Relaxed point defects in Y2Ni2Sc (R-3)

Each is one defect in a periodic cell, named by the atoms that it adds and removes. Nearby atoms may have rearranged, and its site needn't be the most stable one. Unless it was free, the lattice is the bulk crystal's, which may come from another functional.

One interstitial H atom (HNi6Sc3Y6), relaxed in r2SCAN with the lattice free:
16
Lattice="-4.1661 2.4053 5.2105 -4.1661 -2.4053 -5.2104 0 -4.8106 5.2105" pbc="T T T"
Sc -4.148 -2.392 -0.5
H -4.148 -7.203 0.018
Ni -2.566 -4.138 1.011
Ni -6.452 -2.89 1.011
Ni -3.428 -0.148 1.011
Y -5.07 -5.325 1.492
Y -1.147 -1.724 1.492
Y -6.228 -0.127 1.492
Sc -4.148 -2.392 2.623
Y -2.069 -4.657 3.755
Y -7.15 -3.06 3.755
Y -3.226 0.541 3.754
Ni -4.869 -4.636 4.235
Ni -1.845 -1.894 4.235
Ni -5.731 -0.646 4.235
Sc -4.148 -2.392 5.747
